Relaxed surfaces of MgAgGaTe3 (I-42d)

Miller indices refer to the conventional cell with roughly a = 6.4 Å, c = 37.3 Å. A slab's termination, or an adsorbate's site, needn't be the most stable one. Unless it was free, the lattice is the bulk crystal's, which may come from another functional.

A (110) slab (12 Ag, 12 Ga, 12 Mg and 36 Te atoms), relaxed in r2SCAN:
72
Lattice="9.055 0 0 -4.5275 18.5474 0 0 0 25.9918" pbc="T T F"
Te 6.866 1.563 6.742
Te -2.476 13.865 6.817
Te 2.166 7.709 7.126
Te 6.992 7.574 7.16
Te 2.3 1.694 7.41
Te 2.249 14.054 7.41
Mg 4.733 0.462 7.907
Ga 4.531 12.891 7.906
Mg 8.939 0.401 7.986
Ga 0.102 6.478 7.987
Ag 4.53 6.585 7.967
Ag -0.256 12.88 8.048
Ag 6.788 2.636 9.272
Ag -2.248 15.068 9.299
Mg 6.803 9.181 9.407
Mg 2.286 9.198 9.471
Te 4.553 10.841 9.478
Ga 2.309 3.106 9.611
Te 0.012 4.455 9.597
Te 0.002 16.854 9.618
Te 4.569 4.467 9.719
Ga 2.195 15.392 9.666
Te 4.46 16.777 9.725
Te -0.006 10.795 9.828
Te 6.642 7.63 11.746
Te 2.235 1.536 11.756
Ag -0.037 6.156 11.828
Te 2.407 7.551 11.766
Te 6.825 1.514 11.889
Ga 4.559 6.005 11.878
Ag 4.533 12.304 11.888
Te -2.177 13.852 11.874
Te 2.2 13.866 11.852
Mg -0.019 18.457 11.934
Ga 0.011 12.357 11.962
Mg 4.544 18.414 11.971
Ga 6.802 3.083 14.03
Mg 2.28 9.141 14.021
Ag 2.269 3.03 14.104
Te -0.063 4.592 14.14
Te 4.614 4.578 14.117
Mg 6.772 9.183 14.058
Te 0.034 10.788 14.103
Ga -2.232 15.279 14.113
Te 4.499 10.81 14.236
Ag 2.227 15.429 14.164
Te 4.671 16.825 14.225
Te -0.149 16.904 14.245
Te 6.786 1.521 16.164
Ga -0.069 6.118 16.325
Te 2.196 7.503 16.267
Te -2.222 13.741 16.273
Te 6.794 7.58 16.374
Ga 4.573 12.379 16.381
Te 2.275 13.729 16.395
Te 2.289 1.567 16.514
Mg -4.505 18.472 16.52
Mg 0.012 18.454 16.585
Ag 4.543 5.794 16.693
Ag -0.004 11.909 16.72
Ag 6.536 3.607 17.944
Mg 2.147 9.675 18.006
Ga 2.365 15.752 18.005
Ag -2.261 15.859 18.025
Ga 2.267 3.618 18.086
Mg -2.058 9.735 18.085
Te -0.015 4.78 18.582
Te 4.564 10.967 18.582
Te 0.201 16.848 18.832
Te 4.429 16.983 18.866
Te 4.315 4.591 19.175
Te 0.074 10.837 19.25

A (103) slab (8 Ag, 8 Ga, 8 Mg and 24 Te atoms), relaxed in r2SCAN with the first 21 atoms held:
48
Lattice="6.4029 0 0 -3.2014 20.8866 0 0 0 27.232" pbc="T T F"
Ga 3.201 3.934 11.44
Ga 0 11.064 11.527
Mg 3.201 17.942 11.484
Te 4.802 1.939 12.138
Te 1.517 8.986 12.131
Te -1.517 15.82 12.064
Mg 0 6.763 12.905
Ag 3.201 13.763 12.925
Ag 0 20.65 12.886
Te 1.71 4.629 13.508
Te -1.537 11.617 13.616
Te 1.71 18.604 13.724
Ag 0 2.583 14.346
Ag 3.201 9.47 14.307
Mg 0 16.47 14.327
Te 1.601 0.408 15.094
Te 1.517 14.247 15.101
Te 4.886 7.413 15.168
Mg 3.201 5.291 15.748
Ga 0 12.169 15.705
Ga 3.201 19.299 15.792
Te 5.313 0.441 7.875
Ag 3.285 2.022 8.343
Te 1.652 17.084 9.304
Te 1.469 3.548 9.446
Mg 0.537 19.637 9.38
Te -1.483 10.612 9.493
Ga 0.004 1.441 10.063
Mg 3.717 8.488 10.587
Te 1.74 12.955 10.639
Te 4.777 5.939 10.718
Ga 0.537 15.18 10.66
Te -1.743 20.191 10.789
Te 4.664 3.01 16.48
Te 1.573 10.143 16.451
Te -1.615 17.311 16.513
Mg 3.671 14.813 16.65
Ga 3.217 0.879 17.167
Ga -0.075 8.207 17.23
Te 1.39 5.97 17.763
Te 1.463 19.636 17.767
Te -1.261 12.918 17.862
Mg 0.485 3.379 18.038
Ag 3.735 10.532 18.082
Ag 0.118 0.186 18.922
Ag 3.332 7.309 18.919
Te 2.158 1.731 19.442
Te -1.057 8.83 19.529

A (105) slab (12 Ag, 12 Ga, 12 Mg and 36 Te atoms), relaxed in r2SCAN with the first 28 atoms held:
72
Lattice="6.4029 0 0 -3.2014 24.4997 0 0 0 28.5823" pbc="T T F"
Mg 3.201 11.95 11.616
Te 4.886 9.75 11.688
Ag 3.201 7.55 12.047
Te 4.866 5.302 12.222
Ag 3.201 3.054 12.396
Te 4.886 0.853 12.755
Mg 0 23.154 12.827
Te 1.491 20.828 13.046
Ga 0 18.65 13.17
Te 1.601 16.548 13.385
Ag 0 14.258 13.608
Te 1.71 12.074 13.948
Mg 0 9.858 14.039
Te 1.517 7.516 14.277
Ga 0 5.355 14.382
Te 1.537 3.21 14.645
Ga 0 1.066 14.909
Te -1.684 23.404 15.014
Te -1.491 18.846 15.343
Mg 3.201 21.062 15.251
Ag 3.201 16.662 15.683
Te -1.601 14.372 15.905
Ga 3.201 12.27 16.121
Te 4.693 10.091 16.245
Te 4.886 5.567 16.535
Mg 3.201 7.766 16.463
Ag 3.201 3.366 16.895
Te 4.866 1.118 17.069
Te -1.06 9.415 7.106
Te 5.044 5.046 7.787
Te 4.836 0.493 8.121
Ag 3.693 7.467 8.117
Ag 3.312 10.727 8.06
Te 1.589 20.771 8.102
Mg 3.661 2.919 8.695
Te 2.015 16.346 8.896
Ga 0.461 22.844 8.933
Ag 0.537 18.622 9.389
Ga -0.08 9.51 9.487
Te 1.385 11.786 9.498
Te 1.55 7.428 9.814
Mg 0.407 14.375 9.795
Ga -0.048 5.313 9.997
Te 1.451 3.104 10.225
Mg 0.044 0.723 10.411
Te -1.566 22.912 10.533
Ag 2.833 20.719 10.574
Te -1.627 18.637 11.079
Ga 3.177 16.528 11.215
Te -1.76 14.316 11.444
Ag -0.166 23.524 17.353
Te 1.613 21.269 17.523
Mg -0.001 19.005 17.706
Te 1.425 16.653 17.82
Ga -0.027 14.415 18.08
Te 1.585 12.322 18.231
Ag -0.338 10.232 18.703
Te 1.633 8.017 18.756
Mg 0.052 5.694 18.886
Te 1.432 3.31 19.071
Ga -2.772 21.432 19.103
Ga -0.103 1.107 19.325
Mg 3.675 16.768 19.349
Te -1.57 23.581 19.745
Ag 3.768 12.348 19.919
Te -1.63 19.282 19.974
Te -1.252 14.706 20.347
Ga 3.664 8.083 20.35
Mg 3.667 3.459 20.604
Te 4.822 5.921 21.159
Te 4.8 10.166 21.165
Te 4.802 1.162 21.373

A (106) slab (20 Ag, 20 Ga, 20 Mg and 60 Te atoms), relaxed in r2SCAN:
120
Lattice="6.4029 0 0 0 53.4033 0 0 0 23.5508" pbc="T T F"
Te 1.671 41.737 6.778
Te 1.504 10.349 6.94
Te 1.792 28.265 6.856
Te 1.429 32.779 6.916
Te 1.603 46.293 6.934
Te 1.416 50.461 7.149
Te 1.677 23.663 7.224
Te 1.663 36.971 7.181
Te 1.52 14.549 7.276
Te 1.766 19.115 7.338
Te 1.884 5.768 7.422
Te 1.451 1.245 7.467
Ag 0.499 39.45 7.661
Ag 0.457 26.077 7.815
Mg 0.388 30.336 7.755
Mg 0.436 43.916 7.759
Ag 0.372 21.412 7.923
Ga 0.334 34.843 7.869
Ag 0.489 8.092 8.034
Ga 0.366 12.346 7.959
Mg 0.367 16.932 8.098
Ga 0.304 52.501 8.242
Ga 0.611 48.223 8.281
Mg 0.384 3.726 8.355
Mg 2.987 41.489 9.136
Te 4.614 39.218 9.226
Mg 3.008 27.999 9.28
Ag 2.903 32.453 9.263
Ga 3.196 37.01 9.316
Ag 2.723 10.118 9.414
Ga 3.022 23.555 9.388
Te 4.619 25.716 9.421
Te 4.641 34.778 9.38
Ag 2.856 45.917 9.393
Te 4.713 30.323 9.539
Te 4.68 43.735 9.495
Te 4.742 12.282 9.553
Mg 3.172 14.619 9.557
Te 4.56 17.023 9.635
Ga 3.053 19.252 9.584
Te 4.601 21.396 9.56
Ag 2.79 50.078 9.565
Mg 3.149 1.271 9.713
Ga 3.081 5.918 9.721
Te 4.681 8.001 9.684
Te 4.802 48.063 9.674
Te 4.527 3.629 9.841
Te 4.697 52.338 9.809
Mg 6.311 39.224 11.409
Te 1.642 37.022 11.491
Te 1.443 41.575 11.543
Mg 6.252 25.807 11.629
Ag 6.379 34.751 11.603
Ga 6.186 43.649 11.636
Te 1.616 23.658 11.676
Te 1.401 28.152 11.658
Ga 6.215 30.249 11.707
Te 1.467 32.39 11.698
Ga 6.215 7.934 11.843
Ag 6.351 16.773 11.789
Te 1.544 19.091 11.775
Ag 6.351 21.41 11.762
Te 1.373 45.793 11.775
Ag 6.379 3.431 11.948
Te 1.467 5.792 11.853
Te 1.401 10.031 11.893
Mg 6.252 12.376 11.922
Te 1.616 14.525 11.875
Ga 6.186 47.937 11.915
Te 1.443 50.011 12.007
Te 1.642 1.161 12.06
Mg 6.311 52.362 12.142
Te 4.527 34.554 13.71
Te 4.697 39.248 13.741
Ga 3.081 32.265 13.83
Mg 3.149 36.912 13.838
Te 4.56 21.16 13.916
Te 4.681 30.181 13.866
Te 4.802 43.523 13.877
Te 4.713 7.86 14.012
Te 4.601 16.786 13.991
Ga 3.053 18.93 13.967
Mg 3.172 23.564 13.994
Te 4.742 25.9 13.998
Ag 2.79 41.508 13.986
Te 4.619 12.466 14.13
Ag 2.723 28.065 14.137
Te 4.68 47.851 14.056
Ga 3.196 1.172 14.235
Te 4.641 3.404 14.171
Ga 3.022 14.628 14.162
Ag 2.856 45.669 14.158
Ag 2.903 5.73 14.287
Mg 3.008 10.184 14.271
Te 4.614 52.368 14.325
Mg 2.987 50.097 14.414
Mg 0.384 34.456 15.196
Ga 0.304 39.085 15.309
Ga 0.611 43.363 15.269
Mg 0.367 21.251 15.453
Ag 0.489 30.091 15.517
Ag 0.372 16.771 15.627
Ga 0.366 25.836 15.591
Ga 0.334 3.34 15.682
Ag 0.457 12.106 15.736
Mg 0.388 7.846 15.796
Mg 0.436 47.67 15.792
Ag 0.499 52.136 15.889
Te 1.884 32.414 16.129
Te 1.451 36.938 16.083
Te 1.766 19.067 16.213
Te 1.677 14.52 16.327
Te 1.52 23.633 16.275
Te 1.663 1.211 16.37
Te 1.416 41.125 16.402
Te 1.429 5.403 16.635
Te 1.504 27.833 16.611
Te 1.603 45.293 16.617
Te 1.792 9.917 16.695
Te 1.671 49.849 16.773
